Relaxed structures from a DFT study of an adlayer of BH on Cu(111)

They can include metastable forms and reference structures, such as a clean host or a free molecule. Learned potentials proposed many of the starting structures, and made any amorphous part.

A slab (B8Cu64H8), relaxed in rev-vdW-DF2 with the first 32 atoms held:
80
Lattice="10.2041 0 0 -5.102 8.837 0 0 0 22.5" pbc="T T F"
Cu 1.276 0.736 6
Cu 3.826 0.736 6
Cu 6.378 0.736 6
Cu 8.929 0.736 6
Cu 0 2.946 6
Cu 2.551 2.946 6
Cu 5.102 2.946 6
Cu 7.653 2.946 6
Cu -1.276 5.155 6
Cu 1.275 5.155 6
Cu 3.826 5.155 6
Cu 6.378 5.155 6
Cu -2.551 7.364 6
Cu 0 7.364 6
Cu 2.551 7.364 6
Cu 5.102 7.364 6
Cu 0 0 8.083
Cu 2.551 0 8.083
Cu 5.102 0 8.083
Cu 7.653 0 8.083
Cu -1.276 2.209 8.083
Cu 1.275 2.209 8.083
Cu 3.826 2.209 8.083
Cu 6.378 2.209 8.083
Cu -2.551 4.418 8.083
Cu 0 4.418 8.083
Cu 2.551 4.418 8.083
Cu 5.102 4.418 8.083
Cu -3.827 6.628 8.083
Cu -1.276 6.628 8.083
Cu 1.276 6.628 8.083
Cu 3.826 6.628 8.083
Cu -0.03 1.484 10.143
Cu 2.511 1.499 10.14
Cu 5.066 1.492 10.138
Cu 7.628 1.489 10.141
Cu -1.303 3.701 10.149
Cu 1.259 3.723 10.143
Cu 6.333 3.7 10.139
Cu -3.849 8.117 10.12
Cu -1.302 8.118 10.138
Cu 3.782 3.72 10.177
Cu -2.576 5.901 10.168
Cu -0.03 5.894 10.196
Cu 2.516 5.914 10.216
Cu 5.042 5.906 10.172
Cu 1.275 8.095 10.183
Cu 3.804 8.107 10.173
Cu 1.247 0.746 12.2
Cu 3.785 0.738 12.196
Cu 6.301 0.769 12.201
Cu 8.84 0.821 12.201
Cu -0.047 2.937 12.153
Cu 2.502 2.895 12.221
Cu 5.05 2.949 12.215
Cu 7.559 2.969 12.18
Cu 6.328 5.159 12.189
Cu -2.554 7.38 12.207
Cu -0.06 7.434 12.215
Cu 5.195 7.4 12.192
Cu 3.761 5.115 12.342
Cu -1.368 5.157 12.316
Cu 1.161 5.307 12.344
Cu 2.542 7.433 12.359
B -0.049 4.23 13.724
B 4.021 8.285 13.72
B 1.183 2.972 13.994
B 2.564 5.457 13.974
B 3.728 6.67 14.045
H 8.978 0.591 14.138
B 2.779 3.703 14.152
H -1.095 4.647 14.222
B 5.235 7.381 14.402
H 0.892 1.989 14.634
H 4.873 6.146 14.605
B 1.353 4.552 14.737
H 3.675 3.284 14.837
H 2.799 6.287 14.963
H -4.127 7.585 15.219
H 1.104 4.829 15.881

A slab (B8Cu64H8), relaxed in rev-vdW-DF2 with the first 32 atoms held:
80
Lattice="10.2041 0 0 -5.102 8.837 0 0 0 22.5" pbc="T T F"
Cu 1.276 0.736 6
Cu 3.826 0.736 6
Cu 6.378 0.736 6
Cu 8.929 0.736 6
Cu 0 2.946 6
Cu 2.551 2.946 6
Cu 5.102 2.946 6
Cu 7.653 2.946 6
Cu -1.276 5.155 6
Cu 1.275 5.155 6
Cu 3.826 5.155 6
Cu 6.378 5.155 6
Cu -2.551 7.364 6
Cu 0 7.364 6
Cu 2.551 7.364 6
Cu 5.102 7.364 6
Cu 0 0 8.083
Cu 2.551 0 8.083
Cu 5.102 0 8.083
Cu 7.653 0 8.083
Cu -1.276 2.209 8.083
Cu 1.275 2.209 8.083
Cu 3.826 2.209 8.083
Cu 6.378 2.209 8.083
Cu -2.551 4.418 8.083
Cu 0 4.418 8.083
Cu 2.551 4.418 8.083
Cu 5.102 4.418 8.083
Cu -3.827 6.628 8.083
Cu -1.276 6.628 8.083
Cu 1.276 6.628 8.083
Cu 3.826 6.628 8.083
Cu -1.32 3.705 10.102
Cu 1.271 3.696 10.116
Cu 6.342 3.683 10.126
Cu -2.575 5.889 10.15
Cu 1.252 8.107 10.134
Cu -0.008 1.46 10.164
Cu 2.519 1.495 10.205
Cu 5.048 1.468 10.158
Cu 7.642 1.47 10.154
Cu 3.789 3.701 10.17
Cu -0.037 5.874 10.178
Cu 2.51 5.907 10.175
Cu 5.066 5.931 10.163
Cu -3.856 8.132 10.177
Cu -1.311 8.117 10.152
Cu 3.82 8.132 10.202
Cu -0.062 3 12.05
Cu 6.338 0.752 12.199
Cu 5.071 2.935 12.174
Cu 7.592 2.961 12.181
Cu 6.278 5.109 12.193
Cu 3.774 5.2 12.216
Cu -2.525 7.321 12.169
Cu 0.009 7.39 12.172
Cu 2.498 7.413 12.203
Cu 3.815 0.739 12.293
Cu 2.547 3.011 12.31
Cu -1.348 5.175 12.313
Cu 1.229 5.188 12.302
Cu 5.007 7.402 12.348
Cu 1.198 0.792 12.353
Cu 8.862 0.795 12.352
B 6.394 6.487 13.71
B -3.628 8.07 13.748
B -0.235 4.127 13.846
B -0.43 2.246 13.912
B 1.413 2.212 13.975
B 2.381 0.682 14.093
B 1.588 3.993 14.061
H 3.61 0.632 14.199
H -1.059 4.985 14.179
H 8.926 1.455 14.303
H 6.377 5.581 14.507
H 2.38 4.697 14.638
H -3.181 8.523 14.906
H 2.09 1.588 14.976
B 0.431 3.141 15.042
H 0.403 3.114 16.236

A slab (B10Cu64H10), relaxed in rev-vdW-DF2 with the first 32 atoms held:
84
Lattice="10.2041 0 0 -5.102 8.837 0 0 0 22.5" pbc="T T F"
Cu 1.276 0.736 6
Cu 3.826 0.736 6
Cu 6.378 0.736 6
Cu 8.929 0.736 6
Cu 0 2.946 6
Cu 2.551 2.946 6
Cu 5.102 2.946 6
Cu 7.653 2.946 6
Cu -1.276 5.155 6
Cu 1.275 5.155 6
Cu 3.826 5.155 6
Cu 6.378 5.155 6
Cu -2.551 7.364 6
Cu 0 7.364 6
Cu 2.551 7.364 6
Cu 5.102 7.364 6
Cu 0 0 8.083
Cu 2.551 0 8.083
Cu 5.102 0 8.083
Cu 7.653 0 8.083
Cu -1.276 2.209 8.083
Cu 1.275 2.209 8.083
Cu 3.826 2.209 8.083
Cu 6.378 2.209 8.083
Cu -2.551 4.418 8.083
Cu 0 4.418 8.083
Cu 2.551 4.418 8.083
Cu 5.102 4.418 8.083
Cu -3.827 6.628 8.083
Cu -1.276 6.628 8.083
Cu 1.276 6.628 8.083
Cu 3.826 6.628 8.083
Cu 5.069 1.503 10.14
Cu -2.587 5.893 10.144
Cu 5.06 5.875 10.138
Cu -3.847 8.124 10.127
Cu -1.31 8.137 10.125
Cu 3.794 8.115 10.136
Cu -0.001 1.47 10.221
Cu 2.502 1.497 10.237
Cu 7.665 1.493 10.159
Cu -1.278 3.693 10.159
Cu 1.257 3.71 10.157
Cu 3.787 3.685 10.154
Cu 6.36 3.723 10.171
Cu -0.048 5.909 10.155
Cu 2.51 5.911 10.166
Cu 1.251 8.125 10.162
Cu -2.533 7.334 12.138
Cu 5.03 7.329 12.098
Cu 3.88 0.82 12.237
Cu 6.364 0.804 12.175
Cu -0.008 2.941 12.236
Cu 5.095 3.017 12.191
Cu 7.596 2.965 12.199
Cu 3.754 5.159 12.24
Cu -0.061 7.447 12.198
Cu 2.481 7.441 12.245
Cu 8.893 0.768 12.283
Cu 2.533 2.984 12.298
Cu -1.387 5.137 12.254
Cu 6.313 5.234 12.337
Cu 1.119 5.302 12.259
Cu 1.302 0.763 12.455
B -0.078 4.357 13.742
B 2.484 5.929 13.719
B 5.006 8.601 13.703
B -2.278 8.678 13.707
H 9.13 0.406 14.12
H 3.754 0.59 14.063
B 1.289 3.338 14.08
B 2.798 4.237 14.08
H 2.708 7.056 14.139
H -1.164 4.686 14.194
B -2.812 7.129 14.249
B 5.685 7.051 14.16
B 1.3 5.011 14.568
B -3.74 8.583 14.627
H 1.107 2.398 14.805
H 3.721 3.963 14.806
H 5.018 6.309 14.831
H -2.105 6.491 14.977
H 0.99 5.547 15.6
H 1.314 0.259 15.715

A slab (B10Cu64H10), relaxed in rev-vdW-DF2 with the first 32 atoms held:
84
Lattice="10.2041 0 0 -5.102 8.837 0 0 0 22.5" pbc="T T F"
Cu 1.276 0.736 6
Cu 3.826 0.736 6
Cu 6.378 0.736 6
Cu 8.929 0.736 6
Cu 0 2.946 6
Cu 2.551 2.946 6
Cu 5.102 2.946 6
Cu 7.653 2.946 6
Cu -1.276 5.155 6
Cu 1.275 5.155 6
Cu 3.826 5.155 6
Cu 6.378 5.155 6
Cu -2.551 7.364 6
Cu 0 7.364 6
Cu 2.551 7.364 6
Cu 5.102 7.364 6
Cu 0 0 8.083
Cu 2.551 0 8.083
Cu 5.102 0 8.083
Cu 7.653 0 8.083
Cu -1.276 2.209 8.083
Cu 1.275 2.209 8.083
Cu 3.826 2.209 8.083
Cu 6.378 2.209 8.083
Cu -2.551 4.418 8.083
Cu 0 4.418 8.083
Cu 2.551 4.418 8.083
Cu 5.102 4.418 8.083
Cu -3.827 6.628 8.083
Cu -1.276 6.628 8.083
Cu 1.276 6.628 8.083
Cu 3.826 6.628 8.083
Cu -0.02 1.438 10.15
Cu 1.247 3.684 10.105
Cu 2.565 5.92 10.087
Cu 5.097 5.859 10.124
Cu -3.838 8.113 10.12
Cu -1.289 8.147 10.146
Cu 1.246 8.14 10.145
Cu 3.783 8.134 10.101
Cu 5.028 1.509 10.172
Cu 7.632 1.531 10.17
Cu -1.304 3.72 10.18
Cu 3.751 3.685 10.21
Cu 6.356 3.714 10.243
Cu -2.569 5.87 10.187
Cu -0.053 5.921 10.162
Cu 2.471 1.5 10.328
Cu 1.352 5.214 12.043
Cu 4.976 7.323 12.033
Cu -0.023 2.864 12.086
Cu -2.505 7.356 12.089
Cu 8.806 0.741 12.245
Cu 6.304 0.835 12.165
Cu 5.041 3.007 12.239
Cu 3.812 5.163 12.234
Cu 2.502 7.405 12.181
Cu 0.012 7.457 12.246
Cu 7.601 3.041 12.335
Cu 3.766 0.818 12.355
Cu 1.178 0.706 12.535
Cu 2.422 3.041 12.498
Cu -1.235 5.215 12.509
Cu 6.336 5.306 12.467
B -1.044 3.489 13.742
B 0.442 5.99 13.692
B 4.757 8.47 13.694
B -2.496 8.531 13.758
H 8.927 0.313 14.131
B 0.653 3.191 14.117
B 1.539 4.673 14.113
B -3.093 6.911 14.129
B 5.39 6.875 14.105
H 0.291 7.146 14.107
H 3.554 0.349 14.213
H 8.107 3.013 14.19
B -0.153 4.675 14.641
B -3.985 8.363 14.619
H 0.891 2.254 14.827
H 2.486 4.944 14.803
H 4.696 6.172 14.794
H -2.403 6.253 14.856
H -4.027 8.823 15.73
H -0.528 4.913 15.758

A slab (B10Cu64H10), relaxed in rev-vdW-DF2 with the first 32 atoms held:
84
Lattice="10.2041 0 0 -5.102 8.837 0 0 0 22.5" pbc="T T F"
Cu 1.276 0.736 6
Cu 3.826 0.736 6
Cu 6.378 0.736 6
Cu 8.929 0.736 6
Cu 0 2.946 6
Cu 2.551 2.946 6
Cu 5.102 2.946 6
Cu 7.653 2.946 6
Cu -1.276 5.155 6
Cu 1.275 5.155 6
Cu 3.826 5.155 6
Cu 6.378 5.155 6
Cu -2.551 7.364 6
Cu 0 7.364 6
Cu 2.551 7.364 6
Cu 5.102 7.364 6
Cu 0 0 8.083
Cu 2.551 0 8.083
Cu 5.102 0 8.083
Cu 7.653 0 8.083
Cu -1.276 2.209 8.083
Cu 1.275 2.209 8.083
Cu 3.826 2.209 8.083
Cu 6.378 2.209 8.083
Cu -2.551 4.418 8.083
Cu 0 4.418 8.083
Cu 2.551 4.418 8.083
Cu 5.102 4.418 8.083
Cu -3.827 6.628 8.083
Cu -1.276 6.628 8.083
Cu 1.276 6.628 8.083
Cu 3.826 6.628 8.083
Cu -1.31 3.707 10.108
Cu 1.272 3.693 10.113
Cu 6.359 3.711 10.143
Cu 1.254 8.101 10.141
Cu 3.803 8.134 10.149
Cu 0.001 1.44 10.17
Cu 2.511 1.488 10.211
Cu 5.048 1.479 10.151
Cu 7.644 1.479 10.157
Cu 3.786 3.695 10.177
Cu -2.566 5.901 10.172
Cu -0.029 5.881 10.172
Cu 2.523 5.896 10.185
Cu 5.074 5.908 10.158
Cu -3.85 8.119 10.191
Cu -1.32 8.112 10.173
Cu -0.038 2.961 12.046
Cu 6.348 0.756 12.185
Cu 5.103 2.95 12.164
Cu 7.616 2.97 12.194
Cu 3.768 5.166 12.25
Cu 0.008 7.386 12.178
Cu 2.487 7.408 12.204
Cu 4.957 7.435 12.216
Cu 3.838 0.76 12.271
Cu 8.857 0.798 12.345
Cu 2.525 2.995 12.302
Cu 6.346 5.147 12.252
Cu -1.31 5.165 12.295
Cu 1.219 5.176 12.288
Cu -2.527 7.33 12.251
Cu 1.212 0.739 12.453
B 5.067 5.9 13.735
B -0.302 4.034 13.841
B -0.415 2.15 13.897
B -3.463 8.085 13.914
B 1.455 2.199 14.01
B 2.547 0.748 14.115
H 3.784 0.831 14.113
B 1.502 3.976 14.054
B -3.514 6.374 14.088
H -1.137 4.874 14.167
H 4.269 5.072 14.153
H 8.962 1.325 14.27
B 5.259 7.454 14.36
H 2.227 4.758 14.61
H 2.217 1.646 14.995
B 0.39 3.074 15.042
H -2.872 5.828 14.951
H -2.77 8.604 14.951
H 4.595 7.849 15.279
H 0.349 3.07 16.236

A slab (B10Cu64H10), relaxed in rev-vdW-DF2 with the first 32 atoms held:
84
Lattice="10.2041 0 0 -5.102 8.837 0 0 0 22.5" pbc="T T F"
Cu 1.276 0.736 6
Cu 3.826 0.736 6
Cu 6.378 0.736 6
Cu 8.929 0.736 6
Cu 0 2.946 6
Cu 2.551 2.946 6
Cu 5.102 2.946 6
Cu 7.653 2.946 6
Cu -1.276 5.155 6
Cu 1.275 5.155 6
Cu 3.826 5.155 6
Cu 6.378 5.155 6
Cu -2.551 7.364 6
Cu 0 7.364 6
Cu 2.551 7.364 6
Cu 5.102 7.364 6
Cu 0 0 8.083
Cu 2.551 0 8.083
Cu 5.102 0 8.083
Cu 7.653 0 8.083
Cu -1.276 2.209 8.083
Cu 1.275 2.209 8.083
Cu 3.826 2.209 8.083
Cu 6.378 2.209 8.083
Cu -2.551 4.418 8.083
Cu 0 4.418 8.083
Cu 2.551 4.418 8.083
Cu 5.102 4.418 8.083
Cu -3.827 6.628 8.083
Cu -1.276 6.628 8.083
Cu 1.276 6.628 8.083
Cu 3.826 6.628 8.083
Cu 1.244 3.684 10.12
Cu -2.596 5.865 10.138
Cu -0.062 5.924 10.109
Cu 2.55 5.931 10.11
Cu -3.85 8.113 10.132
Cu -1.279 8.128 10.126
Cu 3.786 8.143 10.136
Cu 2.503 1.443 10.169
Cu 5.055 1.526 10.183
Cu 7.649 1.507 10.175
Cu -1.278 3.685 10.193
Cu 3.782 3.699 10.174
Cu 6.327 3.722 10.228
Cu 5.07 5.885 10.151
Cu 1.248 8.133 10.163
Cu 0.004 1.477 10.296
Cu 1.218 5.253 12.034
Cu 2.471 2.845 12.146
Cu -2.48 7.312 12.078
Cu 4.964 7.339 12.084
Cu 6.338 0.836 12.196
Cu 7.586 3.018 12.234
Cu 3.829 0.746 12.264
Cu 8.849 0.811 12.322
Cu 5.033 3.033 12.341
Cu -1.3 5.145 12.259
Cu 3.741 5.182 12.265
Cu 0.013 7.428 12.268
Cu 2.464 7.44 12.269
Cu -0.006 3.008 12.381
Cu 6.336 5.3 12.448
Cu 1.216 0.7 12.512
B -2.393 8.524 13.71
B 4.868 8.537 13.736
B 3.403 3.717 13.776
B 0.565 4.51 13.935
B 1.229 6.29 13.885
B 2.255 4.945 13.969
H 3.654 0.37 14.132
B -2.997 6.916 14.132
B 5.484 6.943 14.15
H 9.038 0.368 14.2
B 1.762 3.28 14.188
H 4.376 3.369 14.416
H -0.395 4.633 14.647
H 2.379 6.121 14.606
H 0.531 6.961 14.595
B -3.842 8.411 14.628
H -2.308 6.237 14.849
H 4.792 6.271 14.867
H 1.575 2.509 15.085
H 1.254 0.036 15.738

A slab (B12Cu64H12), relaxed in rev-vdW-DF2 with the first 32 atoms held:
88
Lattice="10.2041 0 0 -5.102 8.837 0 0 0 22.5" pbc="T T F"
Cu 1.276 0.736 6
Cu 3.826 0.736 6
Cu 6.378 0.736 6
Cu 8.929 0.736 6
Cu 0 2.946 6
Cu 2.551 2.946 6
Cu 5.102 2.946 6
Cu 7.653 2.946 6
Cu -1.276 5.155 6
Cu 1.275 5.155 6
Cu 3.826 5.155 6
Cu 6.378 5.155 6
Cu -2.551 7.364 6
Cu 0 7.364 6
Cu 2.551 7.364 6
Cu 5.102 7.364 6
Cu 0 0 8.083
Cu 2.551 0 8.083
Cu 5.102 0 8.083
Cu 7.653 0 8.083
Cu -1.276 2.209 8.083
Cu 1.275 2.209 8.083
Cu 3.826 2.209 8.083
Cu 6.378 2.209 8.083
Cu -2.551 4.418 8.083
Cu 0 4.418 8.083
Cu 2.551 4.418 8.083
Cu 5.102 4.418 8.083
Cu -3.827 6.628 8.083
Cu -1.276 6.628 8.083
Cu 1.276 6.628 8.083
Cu 3.826 6.628 8.083
Cu 5.081 1.491 10.126
Cu -1.303 3.702 10.128
Cu 5.051 5.893 10.144
Cu 1.27 8.101 10.138
Cu -0.014 1.498 10.191
Cu 2.505 1.502 10.16
Cu 7.665 1.481 10.162
Cu 1.259 3.715 10.177
Cu 3.8 3.666 10.154
Cu 6.329 3.694 10.173
Cu -2.598 5.933 10.16
Cu -0.04 5.907 10.171
Cu 2.525 5.896 10.171
Cu -3.826 8.13 10.189
Cu -1.319 8.104 10.154
Cu 3.822 8.123 10.154
Cu 3.797 0.771 12.141
Cu 6.373 0.751 12.151
Cu 7.587 2.946 12.184
Cu -0.083 2.992 12.234
Cu 3.798 5.107 12.226
Cu -1.413 5.169 12.19
Cu 6.314 5.157 12.204
Cu 5.106 7.329 12.179
Cu 0.008 7.447 12.201
Cu 2.58 7.371 12.239
Cu 1.234 0.827 12.3
Cu 8.872 0.759 12.291
Cu 5.086 2.942 12.295
Cu 2.483 2.951 12.266
Cu 1.181 5.33 12.275
Cu -2.556 7.347 12.41
B -0.189 4.506 13.681
B 5.13 8.781 13.717
B 2.649 5.754 13.807
B -0.967 8.312 13.849
B 2.619 4.024 14.042
H 9.12 0.365 14.092
B 3.623 2.478 14.055
H 4.867 2.638 14.098
B 0.98 3.365 14.104
H -1.26 4.961 14.084
B -4.085 7.421 14.107
H 0.039 7.655 14.096
B 3.14 0.812 14.215
H 3.089 6.731 14.363
B 1.261 5.012 14.531
B -2.482 7.841 14.557
B 1.413 0.261 14.661
H 4.393 0.485 14.685
H 5.698 6.46 14.707
H 0.737 2.492 14.878
H 3.381 3.457 14.972
H 1.063 5.551 15.589
H -2.082 7.329 15.582
H 1.062 0.705 15.726

A slab (B12Cu64H12), relaxed in rev-vdW-DF2 with the first 32 atoms held:
88
Lattice="10.2041 0 0 -5.102 8.837 0 0 0 22.5" pbc="T T F"
Cu 1.276 0.736 6
Cu 3.826 0.736 6
Cu 6.378 0.736 6
Cu 8.929 0.736 6
Cu 0 2.946 6
Cu 2.551 2.946 6
Cu 5.102 2.946 6
Cu 7.653 2.946 6
Cu -1.276 5.155 6
Cu 1.275 5.155 6
Cu 3.826 5.155 6
Cu 6.378 5.155 6
Cu -2.551 7.364 6
Cu 0 7.364 6
Cu 2.551 7.364 6
Cu 5.102 7.364 6
Cu 0 0 8.083
Cu 2.551 0 8.083
Cu 5.102 0 8.083
Cu 7.653 0 8.083
Cu -1.276 2.209 8.083
Cu 1.275 2.209 8.083
Cu 3.826 2.209 8.083
Cu 6.378 2.209 8.083
Cu -2.551 4.418 8.083
Cu 0 4.418 8.083
Cu 2.551 4.418 8.083
Cu 5.102 4.418 8.083
Cu -3.827 6.628 8.083
Cu -1.276 6.628 8.083
Cu 1.276 6.628 8.083
Cu 3.826 6.628 8.083
Cu 5.07 1.483 10.112
Cu 3.79 3.676 10.122
Cu 6.365 3.713 10.138
Cu 5.05 5.872 10.132
Cu 3.812 8.116 10.133
Cu -0.012 1.487 10.201
Cu 2.489 1.504 10.152
Cu 7.659 1.48 10.155
Cu -1.286 3.704 10.155
Cu 1.238 3.737 10.157
Cu -2.588 5.938 10.195
Cu -0.04 5.922 10.197
Cu 2.517 5.903 10.192
Cu -3.824 8.135 10.174
Cu -1.321 8.104 10.174
Cu 1.258 8.102 10.168
Cu 5.107 7.296 12.101
Cu 3.765 0.835 12.154
Cu 6.351 0.798 12.163
Cu -0.037 2.954 12.242
Cu 2.492 2.973 12.191
Cu 5.094 2.969 12.152
Cu 7.597 2.958 12.187
Cu 3.796 5.073 12.246
Cu 6.345 5.153 12.232
Cu 2.574 7.381 12.25
Cu 8.864 0.755 12.257
Cu -1.347 5.15 12.254
Cu 1.151 5.409 12.337
Cu -0.032 7.52 12.271
Cu 1.257 0.806 12.381
Cu -2.537 7.334 12.451
B 5.013 8.65 13.656
B -0.086 4.361 13.764
B 2.701 5.774 13.855
B -1.135 8.446 13.883
H 8.985 0.21 14.01
B 1.229 3.325 14.003
B 2.781 4.043 14.038
B -4.15 7.296 14.039
B 2.806 0.836 14.243
H -0.042 8.022 14.237
H -1.168 4.542 14.296
H 3.267 6.662 14.429
B 1.318 5.047 14.512
H 4.098 0.798 14.551
H 5.646 6.31 14.607
B -2.575 7.816 14.609
B 1.189 0.094 14.707
H 3.576 3.506 14.848
H 1.033 2.442 14.885
B 2.458 2.389 15.003
H 1.048 5.517 15.588
H -2.199 7.269 15.62
H 0.793 0.52 15.766
H 2.486 2.488 16.203

A slab (B12Cu64H12), relaxed in rev-vdW-DF2 with the first 32 atoms held:
88
Lattice="10.2041 0 0 -5.102 8.837 0 0 0 22.5" pbc="T T F"
Cu 1.276 0.736 6
Cu 3.826 0.736 6
Cu 6.378 0.736 6
Cu 8.929 0.736 6
Cu 0 2.946 6
Cu 2.551 2.946 6
Cu 5.102 2.946 6
Cu 7.653 2.946 6
Cu -1.276 5.155 6
Cu 1.275 5.155 6
Cu 3.826 5.155 6
Cu 6.378 5.155 6
Cu -2.551 7.364 6
Cu 0 7.364 6
Cu 2.551 7.364 6
Cu 5.102 7.364 6
Cu 0 0 8.083
Cu 2.551 0 8.083
Cu 5.102 0 8.083
Cu 7.653 0 8.083
Cu -1.276 2.209 8.083
Cu 1.275 2.209 8.083
Cu 3.826 2.209 8.083
Cu 6.378 2.209 8.083
Cu -2.551 4.418 8.083
Cu 0 4.418 8.083
Cu 2.551 4.418 8.083
Cu 5.102 4.418 8.083
Cu -3.827 6.628 8.083
Cu -1.276 6.628 8.083
Cu 1.276 6.628 8.083
Cu 3.826 6.628 8.083
Cu 5.069 1.489 10.102
Cu 6.37 3.715 10.129
Cu 2.529 5.898 10.13
Cu 5.08 5.885 10.121
Cu 1.251 8.105 10.135
Cu 3.822 8.12 10.121
Cu 2.482 1.51 10.172
Cu 7.649 1.494 10.16
Cu -1.272 3.697 10.164
Cu 1.224 3.691 10.237
Cu 3.76 3.677 10.152
Cu -2.557 5.928 10.198
Cu -0.021 5.905 10.189
Cu -3.817 8.131 10.174
Cu -1.314 8.084 10.152
Cu -0.023 1.5 10.251
Cu 3.776 0.773 12.095
Cu 6.305 0.774 12.142
Cu 5.071 2.979 12.131
Cu 5.087 7.311 12.115
Cu 7.553 2.947 12.21
Cu 3.823 5.163 12.192
Cu 6.369 5.171 12.229
Cu 1.296 5.269 12.234
Cu 2.537 7.398 12.151
Cu 8.814 0.748 12.266
Cu -1.298 5.176 12.267
Cu -0.004 7.426 12.256
Cu 1.222 0.8 12.374
Cu 2.547 2.946 12.372
Cu -0.076 2.92 12.464
Cu -2.555 7.333 12.457
B 4.952 8.653 13.669
B -1.616 3.778 13.812
B -1.16 8.39 13.842
B -0.109 4.414 13.942
B 2.762 4.441 13.918
H 8.917 0.179 14.03
B 2.786 0.838 14.088
B 1.352 3.535 14.147
B -4.211 7.326 14.083
H -0.09 7.944 14.23
H 7.674 3.229 14.38
H 3.76 4.88 14.427
B 1.285 5.239 14.377
H 4.079 0.743 14.456
B 2.663 2.492 14.65
B -2.624 7.847 14.604
B 1.169 0.165 14.658
H 5.59 6.369 14.7
H -1.009 4.262 14.905
H 1.392 2.61 15.095
H 1.359 6.105 15.199
H 3.347 2.822 15.584
H 0.805 0.653 15.702
H -2.246 7.383 15.657

A slab (B12Cu64H12), relaxed in rev-vdW-DF2 with the first 32 atoms held:
88
Lattice="10.2041 0 0 -5.102 8.837 0 0 0 22.5" pbc="T T F"
Cu 1.276 0.736 6
Cu 3.826 0.736 6
Cu 6.378 0.736 6
Cu 8.929 0.736 6
Cu 0 2.946 6
Cu 2.551 2.946 6
Cu 5.102 2.946 6
Cu 7.653 2.946 6
Cu -1.276 5.155 6
Cu 1.275 5.155 6
Cu 3.826 5.155 6
Cu 6.378 5.155 6
Cu -2.551 7.364 6
Cu 0 7.364 6
Cu 2.551 7.364 6
Cu 5.102 7.364 6
Cu 0 0 8.083
Cu 2.551 0 8.083
Cu 5.102 0 8.083
Cu 7.653 0 8.083
Cu -1.276 2.209 8.083
Cu 1.275 2.209 8.083
Cu 3.826 2.209 8.083
Cu 6.378 2.209 8.083
Cu -2.551 4.418 8.083
Cu 0 4.418 8.083
Cu 2.551 4.418 8.083
Cu 5.102 4.418 8.083
Cu -3.827 6.628 8.083
Cu -1.276 6.628 8.083
Cu 1.276 6.628 8.083
Cu 3.826 6.628 8.083
Cu 5.076 1.503 10.142
Cu -0.044 5.897 10.144
Cu -3.846 8.13 10.136
Cu -1.309 8.136 10.128
Cu 1.256 8.107 10.144
Cu 3.804 8.117 10.14
Cu 0 1.483 10.222
Cu 2.511 1.505 10.24
Cu 7.656 1.493 10.155
Cu -1.284 3.69 10.153
Cu 1.258 3.708 10.154
Cu 3.794 3.685 10.166
Cu 6.363 3.719 10.161
Cu -2.59 5.901 10.162
Cu 2.523 5.899 10.158
Cu 5.07 5.879 10.165
Cu 5.05 7.357 12.137
Cu 6.355 0.709 12.162
Cu 3.866 0.805 12.232
Cu 5.049 3.004 12.218
Cu 7.655 2.966 12.222
Cu -1.382 5.164 12.24
Cu -2.547 7.361 12.168
Cu -0.07 7.41 12.17
Cu 2.518 7.415 12.212
Cu 8.891 0.782 12.262
Cu -0.005 2.977 12.251
Cu 2.513 3.006 12.324
Cu 3.764 5.172 12.271
Cu 1.142 5.301 12.255
Cu 1.289 0.794 12.442
Cu 6.316 5.243 12.393
B 6.372 2.077 13.672
B -0.084 4.434 13.744
B 2.474 5.971 13.736
B -2.315 8.738 13.728
B 4.978 8.692 13.719
B 6.35 3.643 13.796
H 9.114 0.527 14.103
H 3.711 0.647 14.077
B 1.261 3.399 14.107
B 2.767 4.286 14.115
H 2.68 7.108 14.134
H 6.383 1.003 14.242
H -1.166 4.788 14.178
B 5.624 7.171 14.234
B -2.874 7.21 14.286
H 6.333 4.571 14.556
B 1.284 5.074 14.59
B -3.769 8.686 14.652
H 1.056 2.459 14.824
H 3.702 4.005 14.821
H 4.928 6.46 14.907
H -2.161 6.555 14.993
H 0.951 5.62 15.609
H 1.298 0.388 15.727
